Relaxed structures from a DFT study of a Si vacancy near the interface of pseudomorphic Si0.75Ge0.25 on Si(001)

They can include metastable forms and reference structures, such as a clean host or a free molecule. Learned potentials proposed many of the starting structures, and made any amorphous part.

A periodic cell (Ge60Si419, charge -2), relaxed in HSE06:
479
Lattice="12.174 12.174 0 -12.174 12.174 0 0 0 32.9198" pbc="T T T"
Si -0.618 1.854 0.683
Si 3.03 3.028 0.703
Ge -1.839 5.473 0.707
Si 1.823 6.681 0.702
Si -6.713 7.924 0.701
Si 5.462 7.922 0.697
Ge -3.062 9.133 0.707
Ge 9.114 9.132 0.707
Ge 0.624 10.306 0.684
Si -7.911 11.562 0.709
Si 4.265 11.564 0.709
Si -4.268 12.769 0.679
Si 7.909 12.771 0.679
Si -0.617 14.027 0.687
Si 3.031 15.204 0.706
Si -5.502 16.458 0.68
Si 6.672 16.461 0.682
Ge -1.837 17.646 0.708
Si 1.823 18.856 0.704
Ge 0.624 22.479 0.684
Si 6.104 6.108 2.048
Ge 0.011 0.026 2.083
Si -1.207 3.632 2.102
Si 2.404 4.848 2.055
Si -6.07 6.11 2.051
Si -2.424 7.309 2.117
Si 1.23 8.477 2.105
Si -7.32 9.738 2.085
Si 4.855 9.737 2.081
Si -3.706 10.979 2.085
Si 8.469 10.979 2.083
Ge 0.011 12.199 2.085
Si -8.516 13.388 2.076
Si 3.658 13.389 2.077
Ge -4.866 14.616 2.079
Ge 7.308 14.618 2.078
Si -1.207 15.806 2.103
Si 2.404 17.024 2.058
Si -2.424 19.483 2.117
Si 1.23 20.652 2.107
Ge 4.248 5.496 3.436
Si -4.264 6.711 3.436
Ge 4.248 17.672 3.44
Si -4.264 18.884 3.434
Si -3.01 3.029 3.477
Si 0.603 4.276 3.459
Si -0.592 7.893 3.477
Si -9.134 9.138 3.468
Si 3.04 9.136 3.465
Si -5.506 10.354 3.462
Si 6.668 10.352 3.459
Ge -1.869 11.568 3.499
Ge 10.305 11.569 3.497
Si -10.309 12.786 3.468
Si 1.865 12.784 3.468
Si -6.705 13.97 3.462
Si 5.469 13.969 3.461
Si -3.01 15.202 3.479
Si 0.602 16.45 3.461
Si -0.592 20.067 3.477
Si 3.616 7.321 4.842
Si -4.875 8.518 4.791
Si 7.299 8.517 4.789
Si -1.194 9.709 4.833
Si -9.701 10.979 4.829
Si 2.472 10.975 4.826
Si -6.081 12.18 4.843
Si 6.092 12.177 4.84
Si 3.615 19.498 4.846
Si -1.195 21.884 4.831
Ge 1.216 2.438 4.875
Ge -3.637 4.881 4.856
Si 0.011 6.079 4.86
Si -2.449 13.42 4.902
Si 9.724 13.42 4.898
Ge 1.213 14.61 4.874
Ge -7.3 15.802 4.881
Ge 4.872 15.8 4.881
Ge -3.636 17.055 4.857
Si 0.009 18.253 4.86
Si 1.831 6.684 6.232
Ge -6.688 7.891 6.215
Ge 5.486 7.885 6.21
Ge -3.034 9.081 6.209
Ge 0.628 10.369 6.232
Si -7.906 11.624 6.21
Si 4.267 11.617 6.206
Si -4.282 12.819 6.232
Si 7.892 12.816 6.228
Si 1.827 18.859 6.232
Ge -3.034 21.253 6.208
Ge 0.626 22.546 6.23
Si -0.635 1.828 6.279
Si 3.038 3.054 6.296
Si -1.783 5.465 6.258
Si -0.633 13.999 6.284
Si 3.034 15.224 6.293
Si -5.46 16.429 6.272
Si 6.713 16.428 6.27
Si -1.784 17.64 6.259
Si -1.205 3.654 7.649
Si 2.445 4.886 7.638
Si -2.441 7.249 7.627
Si 1.224 8.5 7.595
Ge -7.28 9.798 7.615
Ge 4.894 9.789 7.609
Ge -3.623 10.98 7.624
Ge 8.55 10.978 7.622
Si -8.504 13.408 7.635
Si 3.664 13.4 7.628
Si -4.86 14.619 7.632
Si 7.313 14.615 7.627
Si -1.208 15.828 7.65
Si 2.436 17.055 7.632
Si -6.082 18.23 7.636
Si 6.088 18.229 7.632
Si -2.442 19.423 7.629
Si 1.218 20.676 7.593
Si 0.01 0.034 7.654
Si 0.014 12.204 7.66
Si 0.628 4.273 9.012
Si 4.28 5.451 9.009
Si -4.26 6.651 8.982
Ge -0.606 7.918 9.014
Ge 3.024 9.143 9.021
Si -5.448 10.372 9.024
Si 6.725 10.356 9.016
Si -1.786 11.579 9.04
Si 10.388 11.579 9.037
Si -10.328 12.813 9.002
Si 1.851 12.802 9.011
Si -6.682 14.042 9
Si 5.487 14.029 8.988
Si -3.038 15.21 9.012
Si 9.136 15.206 9.005
Si 0.623 16.443 9.013
Si 4.27 17.622 8.998
Si -4.258 18.824 8.989
Ge -0.609 20.093 9.017
Ge 3.016 21.325 9.015
Si 1.273 2.465 10.371
Si -3.675 4.847 10.362
Si 0.045 6.082 10.4
Ge 3.69 7.273 10.441
Ge -4.844 8.508 10.388
Ge 7.336 8.507 10.398
Si -1.202 9.766 10.428
Si -9.784 10.998 10.39
Si 2.405 10.985 10.402
Ge -6.033 12.224 10.409
Ge 6.131 12.205 10.39
Si -2.43 13.392 10.383
Si 9.745 13.391 10.381
Si 1.265 14.63 10.371
Si -7.28 15.834 10.41
Si 4.879 15.82 10.388
Si -3.672 17.024 10.374
Si 0.037 18.252 10.4
Ge 3.669 19.445 10.421
Si -1.207 21.942 10.429
Ge -1.841 5.516 11.747
Ge -0.565 1.805 11.755
Si 3.066 3.068 11.775
Si 1.83 6.676 11.814
Si -6.662 7.878 11.807
Si 5.536 7.872 11.838
Si -3.022 9.169 11.792
Si 9.157 9.164 11.805
Si 0.629 10.341 11.789
Ge -7.937 11.594 11.782
Ge 4.258 11.563 11.803
Si -4.197 12.837 11.83
Si 7.965 12.804 11.803
Ge -0.573 13.974 11.762
Si 3.06 15.229 11.766
Si -5.459 16.448 11.793
Si 6.701 16.434 11.759
Ge -1.841 17.693 11.761
Si 1.819 18.851 11.81
Si 0.624 22.522 11.787
Si 1.272 8.528 13.149
Si 7.334 14.633 13.135
Si 1.244 20.7 13.145
Ge -1.201 3.667 13.19
Si 2.477 4.875 13.174
Si -2.461 7.346 13.156
Ge -7.284 9.718 13.196
Si -3.632 10.98 13.166
Si 8.547 10.978 13.174
Si -12.145 12.146 13.175
Si 0.025 12.134 13.176
Si -8.538 13.437 13.17
Si 3.624 13.416 13.158
Si -4.803 14.673 13.192
Ge -1.205 15.835 13.197
Si 2.462 17.036 13.157
Si 6.109 18.236 13.166
Si -6.023 18.251 13.219
Si -2.451 19.522 13.178
Ge 4.948 9.705 13.25
Si -3.07 3.081 14.548
Si 0.67 4.264 14.538
Si -4.259 6.71 14.538
Ge -0.599 7.952 14.527
Si -1.811 11.564 14.529
Si 10.371 11.565 14.524
Si 1.843 12.744 14.531
Si -10.325 12.759 14.528
Ge 5.488 14.003 14.536
Si 0.663 16.431 14.529
Si 4.276 17.653 14.532
Si 4.298 5.488 14.555
Si 3.058 9.1 14.585
Si 6.819 10.327 14.644
Si -5.431 10.368 14.563
Ge -6.67 14.028 14.557
Si -3.038 15.324 14.633
Si -4.209 18.895 14.613
Ge -0.601 20.128 14.556
Si 3.029 21.283 14.562
Ge 1.254 2.426 15.937
Si -3.653 4.896 15.916
Ge 0.049 6.08 15.947
Si 3.725 7.302 15.948
Si -4.858 8.53 15.913
Si -1.221 9.779 15.936
Si -9.735 10.949 15.906
Si 2.448 10.94 15.917
Si -6.08 12.158 15.941
Si 6.102 12.154 15.935
Ge -2.447 13.402 15.924
Ge 9.728 13.402 15.918
Ge 1.236 14.587 15.926
Si 4.876 15.855 15.929
Si 3.665 19.466 15.909
Si -1.232 21.974 15.948
Si -7.245 15.886 15.964
Ge 0.029 18.221 15.951
Si 7.486 8.525 16.06
Si -3.524 17.166 16.068
Si -0.603 1.826 17.324
Si -1.834 5.47 17.301
Si 1.906 6.706 17.323
Si -6.698 7.925 17.264
Si 5.573 7.919 17.309
Si -3.044 9.135 17.284
Si 0.617 10.356 17.286
Si -7.923 11.554 17.273
Si 4.269 11.552 17.285
Si -4.29 12.779 17.318
Si 7.886 12.777 17.314
Si -0.614 14 17.325
Si -9.062 15.241 17.314
Si 3.076 15.234 17.31
Si -5.407 16.499 17.322
Si 6.7 16.457 17.283
Si 1.863 18.899 17.299
Si 0.621 22.517 17.266
Si -1.72 17.85 17.548
Si -2.816 21.224 17.521
Si -6.103 6.101 18.64
Si -2.437 7.307 18.646
Si -7.411 9.704 18.638
Si 8.534 10.956 18.64
Si -8.514 13.383 18.648
Si 3.66 13.385 18.645
Si 7.301 14.624 18.645
Si 0.909 20.601 18.617
Si -0.016 24.324 18.649
Si -1.206 3.659 18.664
Si 2.513 4.888 18.681
Si 1.234 8.53 18.651
Si 4.895 9.736 18.653
Si -3.696 10.939 18.657
Si -0.01 12.164 18.659
Si -4.862 14.628 18.66
Si -1.212 15.833 18.652
Si 2.413 17.05 18.655
Si -5.891 18.335 18.719
Si -1.522 19.785 19.326
Si 2.848 21.244 19.93
Si -3.046 3.048 20.011
Si 0.642 4.272 20.006
Si 4.372 5.514 20.015
Si -4.275 6.703 20
Si -0.605 7.911 20
Si 3.06 9.132 20.01
Si -5.554 10.323 19.992
Si 6.719 10.335 20.018
Si -1.854 11.555 20.008
Si 10.325 11.556 20.023
Si -10.361 12.774 19.992
Si 1.824 12.778 20.007
Si -6.694 14.001 20.008
Si 5.479 14 20.011
Si -3.039 15.235 20.022
Si 0.587 16.43 20.027
Si 4.241 17.656 20.001
Si -3.947 18.978 20.029
Si -0.229 18.345 21.13
Si -1.352 21.71 21.128
Si -9.807 10.91 21.326
Si 3.562 19.481 21.328
Si 1.208 2.426 21.357
Si -3.669 4.874 21.36
Si -0.003 6.085 21.364
Si 3.657 7.302 21.372
Si -4.915 8.516 21.36
Si 7.3 8.496 21.383
Si -1.236 9.73 21.363
Si 2.434 10.953 21.366
Si -6.12 12.158 21.358
Si 6.088 12.166 21.362
Si -2.456 13.388 21.364
Si 9.728 13.391 21.363
Si 1.208 14.601 21.363
Si -7.305 15.826 21.371
Si 4.851 15.828 21.359
Si -3.673 17.063 21.38
Si 1.653 18.871 22.576
Si 0.472 22.423 22.572
Si -0.623 1.819 22.715
Si 3.03 3.04 22.713
Si -1.837 5.472 22.716
Si 1.822 6.692 22.721
Si -6.765 7.905 22.692
Si 5.468 7.914 22.732
Si -3.074 9.121 22.715
Si 9.116 9.147 22.71
Si 0.596 10.343 22.719
Si -7.969 11.538 22.689
Si 4.256 11.569 22.725
Si -4.286 12.766 22.717
Si 7.905 12.781 22.727
Si -0.623 13.991 22.722
Si 3.022 15.218 22.72
Si -5.487 16.425 22.729
Si 6.677 16.434 22.718
Si -1.829 17.628 22.707
Si 2.349 17.077 24.001
Si 1.156 20.679 24.007
Si -0.047 24.276 24
Si -1.23 3.644 24.078
Si 2.421 4.862 24.079
Si 6.071 6.08 24.084
Si -2.458 7.296 24.074
Si 1.204 8.517 24.08
Si -7.34 9.73 24.063
Si 4.856 9.739 24.086
Si -3.673 10.947 24.08
Si 8.508 10.952 24.086
Si -0.016 12.167 24.081
Si -8.552 13.37 24.059
Si 3.637 13.395 24.081
Si -4.892 14.593 24.081
Si 7.288 14.607 24.078
Si -1.238 15.817 24.082
Si 6.043 18.263 24.061
Si -2.456 19.469 24.05
Si 0.593 4.255 25.437
Si 4.246 5.47 25.439
Si -4.294 6.689 25.425
Si -0.629 7.906 25.436
Si 3.028 9.131 25.442
Si -5.51 10.336 25.428
Si 6.681 10.348 25.444
Si -1.844 11.557 25.441
Si 10.333 11.562 25.432
Si -10.397 12.744 25.386
Si 1.811 12.781 25.44
Si -6.725 13.979 25.427
Si 5.461 13.999 25.439
Si -3.063 15.202 25.439
Si 9.114 15.213 25.437
Si 0.588 16.43 25.43
Si 4.193 17.657 25.388
Si -4.268 18.864 25.431
Si -0.638 20.079 25.416
Si 2.987 21.289 25.389
Si 1.193 2.406 26.77
Si -3.679 4.866 26.791
Si -0.018 6.081 26.799
Si 3.636 7.299 26.795
Si -4.892 8.514 26.79
Si 7.292 8.514 26.794
Si -1.234 9.732 26.8
Si -9.769 10.941 26.768
Si 2.419 10.956 26.802
Si -6.112 12.16 26.793
Si 6.069 12.172 26.802
Si -2.453 13.383 26.805
Si 9.728 13.387 26.797
Si 1.203 14.611 26.796
Si -7.324 15.809 26.79
Si 4.829 15.838 26.769
Si -3.673 17.033 26.794
Si -0.023 18.259 26.787
Si 3.614 19.478 26.766
Si -1.234 21.904 26.787
Si 3.02 3.024 28.141
Si -6.727 7.903 28.134
Si -7.945 11.551 28.143
Si 6.66 16.433 28.142
Si 1.805 18.868 28.147
Si 0.591 22.515 28.147
Si -0.622 1.824 28.158
Si -1.85 5.471 28.154
Si 1.811 6.692 28.157
Si 5.466 7.904 28.152
Si -3.065 9.125 28.156
Si 9.117 9.128 28.156
Si 0.594 10.345 28.16
Si 4.244 11.564 28.165
Si -4.285 12.771 28.157
Si 7.897 12.78 28.157
Si -0.622 14 28.16
Si 3.029 15.217 28.156
Si -5.499 16.421 28.154
Si -1.845 17.642 28.153
Si -1.232 3.65 29.522
Si 2.42 4.858 29.506
Si 6.064 6.075 29.513
Si -2.456 7.297 29.513
Si 1.209 8.52 29.52
Si -7.322 9.727 29.502
Si 4.861 9.73 29.512
Si -3.669 10.953 29.521
Si 8.51 10.956 29.519
Si -0.008 12.174 29.519
Si 12.167 12.169 29.512
Si -8.539 13.382 29.513
Si 3.64 13.395 29.524
Si -4.89 14.598 29.52
Si 7.279 14.608 29.511
Si -1.231 15.825 29.526
Si 2.421 17.047 29.513
Si 6.057 18.257 29.507
Si -2.454 19.47 29.511
Si 1.207 20.695 29.513
Si 0.603 4.261 30.879
Si 4.241 5.469 30.882
Si -4.29 6.693 30.867
Si -0.624 7.904 30.867
Si 3.044 9.121 30.88
Si -5.501 10.342 30.873
Si 6.681 10.346 30.878
Si -1.836 11.57 30.875
Si 10.341 11.57 30.874
Si -10.359 12.777 30.881
Si 1.817 12.782 30.886
Si -6.716 13.992 30.886
Si 5.464 13.999 30.891
Si -3.062 15.208 30.881
Si 9.108 15.212 30.875
Si 0.604 16.436 30.881
Si 4.241 17.651 30.886
Si -4.284 18.864 30.87
Si -0.622 20.078 30.865
Si 3.04 21.293 30.876
Si 1.211 2.434 32.243
Si -3.691 4.865 32.225
Si 0.012 6.095 32.235
Si -4.912 8.512 32.231
Si 7.266 8.511 32.231
Si -1.229 9.733 32.211
Si -9.707 10.957 32.23
Si 2.468 10.958 32.231
Si -6.098 12.166 32.247
Si 6.079 12.169 32.249
Si 9.733 13.392 32.246
Si 1.212 14.611 32.247
Si -3.688 17.037 32.227
Si 0.012 18.27 32.236
Si -1.228 21.907 32.21
Si 3.641 7.297 32.254
Si -2.44 13.39 32.251
Si -7.327 15.821 32.252
Si 4.848 15.827 32.254
Si 3.64 19.476 32.258
